Relaxed point defects in Ag2CdSiTeSe3 (P1)

Each is one defect in a periodic cell, named by the atoms that it adds and removes. Nearby atoms may have rearranged, and its site needn't be the most stable one. Unless it was free, the lattice is the bulk crystal's, which may come from another functional.

Si in place of one Te atom (Ag12Cd6Se18Si7Te5, charge -1, atomic moments summing to 0.5 μB), relaxed in r2SCAN:
48
Lattice="-3.0583 9.1921 5.703 3.013 -9.2929 5.8446 12.195 0.0171 -0.0486" pbc="T T T"
Ag 0.497 -0.216 0.375
Se 10.479 -1.623 1.233
Se 4.377 -1.708 1.293
Si 1.465 1.891 1.344
Te 7.605 1.769 1.354
Cd 2.648 -0.048 2.567
Ag 0.007 3.248 2.673
Cd 9.073 -0.057 2.912
Ag 5.932 -2.925 3.024
Ag 12.048 -2.847 2.969
Ag 5.858 3.254 3.009
Se 4.736 1.136 4.21
Se 10.96 1.305 4.243
Se 10.895 -4.892 4.323
Se 4.82 -4.935 4.366
Se 7.486 -1.459 4.533
Se 1.352 4.645 4.47
Se 7.465 4.703 4.5
Se 1.406 -1.442 4.56
Si 0.029 -0.029 5.698
Si 6.087 -0.032 5.657
Ag 3.208 2.728 5.663
Ag 9.301 2.742 5.716
Si 0.064 6.096 5.664
Si 6.128 6.152 5.655
Ag 3.135 8.962 5.672
Si 6.013 -6.306 5.844
Si 12.19 -6.155 5.758
Ag 3.165 -3.413 5.761
Ag 9.227 -3.391 5.788
Se 13.415 -4.701 7.049
Se 1.292 1.378 7.023
Se 7.36 1.388 6.974
Se 7.364 -4.834 7.068
Te 4.562 -1.41 7.138
Te 10.625 -1.344 7.106
Te -1.528 4.747 7.116
Te 4.544 4.76 7.064
Cd 5.996 -3.259 8.724
Cd 12.027 -3.157 8.736
Ag 2.87 0.152 8.726
Ag 8.976 0.24 8.742
Cd -0.113 2.92 8.732
Cd 5.948 2.925 8.674
Se 7.843 -1.845 10.1
Se 1.745 -1.873 10.161
Se 4.395 1.55 10.306
Se 10.527 1.581 10.375

Si in place of one Ag atom (Ag11Cd6Se18Si7Te6, charge +3), relaxed in r2SCAN:
48
Lattice="-3.0583 9.1921 5.703 3.013 -9.2929 5.8446 12.195 0.0171 -0.0486" pbc="T T T"
Se 4.332 -1.688 1.311
Te 1.448 1.76 1.37
Te 7.65 1.74 1.453
Cd 2.786 -0.17 2.819
Si 6.004 3.073 2.886
Ag 5.86 -2.904 3.022
Ag 12.038 -2.818 2.955
Cd 9.228 -0.332 2.983
Ag -0.226 3.33 2.992
Se 4.878 1.432 4.147
Se 10.98 1.218 4.2
Se 7.269 4.543 4.247
Se 10.817 -4.795 4.36
Se 4.951 -4.959 4.461
Se 7.47 -1.506 4.542
Se 1.368 4.727 4.475
Se 1.398 -1.496 4.613
Ag 9.427 2.79 5.618
Si 5.922 6.09 5.602
Si 12.176 -6.011 5.717
Ag 3.229 -3.394 5.747
Si 0.048 -0.031 5.742
Si 6.277 0.045 5.693
Ag 3.077 2.798 5.652
Si 0.001 6.112 5.679
Ag -2.924 8.931 5.693
Ag 3.097 8.94 5.727
Si 6.157 -6.395 5.776
Ag 9.227 -3.348 5.908
Se 7.395 7.403 6.788
Se 7.483 1.505 6.932
Se 13.514 -4.712 7.02
Te 4.575 -1.275 7.011
Se 1.303 1.402 7.039
Te -1.563 4.747 7.126
Te 4.459 4.729 7.097
Te 10.627 -1.311 7.151
Se 7.542 -4.993 7.344
Cd 12.106 -3.154 8.611
Cd 5.99 2.947 8.647
Ag 2.832 0.1 8.73
Ag 8.965 0.268 8.704
Cd 5.89 -3.055 8.776
Cd -0.116 2.934 8.758
Se 1.713 -1.883 10.129
Se 7.79 -1.762 10.084
Se 4.475 1.465 10.279
Se 10.4 1.622 10.384

Si in place of one Ag atom (Ag11Cd6Se18Si7Te6, charge +2, atomic moments summing to 0.6 μB), loosely relaxed in r2SCAN:
48
Lattice="-3.0583 9.1921 5.703 3.013 -9.2929 5.8446 12.195 0.0171 -0.0486" pbc="T T T"
Se 10.449 -1.684 1.194
Se 4.34 -1.669 1.292
Te 1.478 1.766 1.337
Te 7.605 1.786 1.435
Cd 2.829 -0.132 2.84
Ag 5.886 -2.915 2.982
Ag 12.02 -2.836 2.983
Cd 9.121 -0.202 2.995
Si 5.95 3.172 2.956
Ag -0.19 3.334 2.954
Se 10.986 1.23 4.21
Se 4.869 1.274 4.208
Se 4.838 -4.954 4.353
Se 10.836 -4.837 4.356
Se 7.441 4.637 4.419
Se 7.467 -1.534 4.547
Se 1.374 4.697 4.503
Se 1.408 -1.495 4.597
Si 6.049 6.128 5.644
Si 6.111 -6.29 5.715
Si 12.177 -6.066 5.733
Si 0.054 -0.042 5.731
Si 6.22 -0.023 5.707
Ag 9.409 2.737 5.658
Ag 3.151 2.758 5.656
Si 0.016 6.118 5.674
Ag -2.911 8.921 5.708
Ag 3.125 8.955 5.711
Ag 3.213 -3.408 5.755
Ag 9.243 -3.345 5.862
Se 13.483 -4.721 7.03
Se 1.298 1.402 7.018
Se 7.447 1.439 6.953
Se 7.434 -4.894 7.137
Te 4.565 -1.348 7.073
Te 10.641 -1.322 7.146
Te 4.513 4.741 7.06
Te -1.582 4.765 7.108
Cd 5.983 2.939 8.64
Cd 12.103 -3.148 8.665
Ag 2.843 0.141 8.71
Ag 8.934 0.225 8.72
Cd -0.176 2.908 8.706
Cd 5.938 -3.16 8.751
Se 1.748 -1.861 10.125
Se 7.817 -1.822 10.098
Se 4.439 1.511 10.275
Se 10.41 1.59 10.365

Si in place of one Cd atom (Ag12Cd5Se18Si7Te6, charge +2), loosely relaxed in r2SCAN:
48
Lattice="-3.0583 9.1921 5.703 3.013 -9.2929 5.8446 12.195 0.0171 -0.0486" pbc="T T T"
Se 10.351 -1.68 1.14
Se 4.435 -1.626 1.233
Te 7.584 1.71 1.301
Te 1.486 1.675 1.374
Ag 12.028 -2.935 2.831
Cd 2.945 -0.166 2.926
Cd 9.067 -0.073 2.906
Ag 5.923 -2.878 3.025
Ag 5.929 3.186 2.976
Ag -0.099 3.275 2.953
Se 10.969 1.252 4.268
Se 1.577 4.89 4.257
Se 4.703 -4.82 4.417
Se 10.868 -4.817 4.388
Se 4.82 1.111 4.367
Se 1.354 -1.539 4.542
Se 7.473 4.643 4.472
Se 7.532 -1.515 4.571
Se 7.444 -7.463 4.692
Si 6.076 6 5.621
Si 0.083 6.243 5.606
Ag 9.201 8.933 5.621
Ag 3.177 8.963 5.58
Si 12.176 -6.173 5.737
Si 0.056 -0.062 5.731
Si 6.22 -0.078 5.737
Ag 3.207 2.729 5.695
Ag 9.304 2.75 5.683
Si 5.941 -6.153 5.788
Ag 9.235 -3.372 5.886
Ag 3.056 -3.321 5.861
Se 1.366 1.352 7.015
Se 7.387 1.42 7.005
Te -1.415 4.752 6.992
Se 13.453 -4.817 7.086
Te 4.472 4.742 7.071
Te 10.665 -1.34 7.168
Se 7.249 -4.711 7.294
Te 4.677 -1.519 7.334
Si 6.072 -3.22 8.693
Cd 12.061 -3.222 8.696
Ag 8.896 0.18 8.71
Cd -0.109 2.885 8.674
Cd 5.989 3.006 8.685
Ag 2.93 0.209 8.807
Se 7.684 -1.995 9.915
Se 1.749 -1.83 10.079
Se 10.449 1.576 10.262

Si in place of one Cd atom (Ag12Cd5Se18Si7Te6, charge +1, atomic moments summing to 0.7 μB), relaxed in r2SCAN:
48
Lattice="-3.0583 9.1921 5.703 3.013 -9.2929 5.8446 12.195 0.0171 -0.0486" pbc="T T T"
Se 10.426 -1.675 1.245
Se 4.4 -1.645 1.246
Te 1.506 1.697 1.349
Te 7.592 1.718 1.322
Ag 12.043 -2.938 2.928
Cd 2.953 -0.133 2.916
Cd 9.051 -0.079 2.924
Ag 5.919 3.28 2.932
Ag 5.923 -2.892 3.005
Ag -0.103 3.271 2.951
Se 4.824 1.197 4.31
Se 10.95 1.261 4.273
Se 4.751 -4.87 4.385
Se 10.864 -4.857 4.389
Se 1.473 4.835 4.358
Se 7.481 4.667 4.489
Se 1.379 -1.506 4.558
Se 7.488 -1.493 4.563
Si 0.045 6.193 5.634
Ag 3.197 8.93 5.61
Ag 9.207 8.937 5.648
Si 12.18 -6.187 5.745
Si 6.151 -0.051 5.71
Si 0.047 -0.049 5.727
Ag 3.2 2.761 5.689
Ag 9.285 2.761 5.693
Si 6.127 6.077 5.656
Si 6.028 -6.194 5.752
Ag 3.078 -3.373 5.827
Ag 9.225 -3.368 5.859
Se 1.339 1.375 7.006
Se 7.379 1.394 7.001
Se 13.457 -4.812 7.077
Te 10.663 -1.35 7.148
Te -1.472 4.753 7.054
Te 4.521 4.76 7.075
Se 7.281 -4.753 7.154
Te 4.61 -1.468 7.22
Si 6.059 -3.221 8.708
Cd 12.061 -3.219 8.704
Ag 2.895 0.163 8.744
Ag 8.905 0.171 8.722
Cd -0.108 2.898 8.681
Cd 5.983 2.974 8.674
Se 7.796 -1.947 10.019
Se 1.727 -1.843 10.105
Se 4.392 1.62 10.324
Se 10.464 1.575 10.271
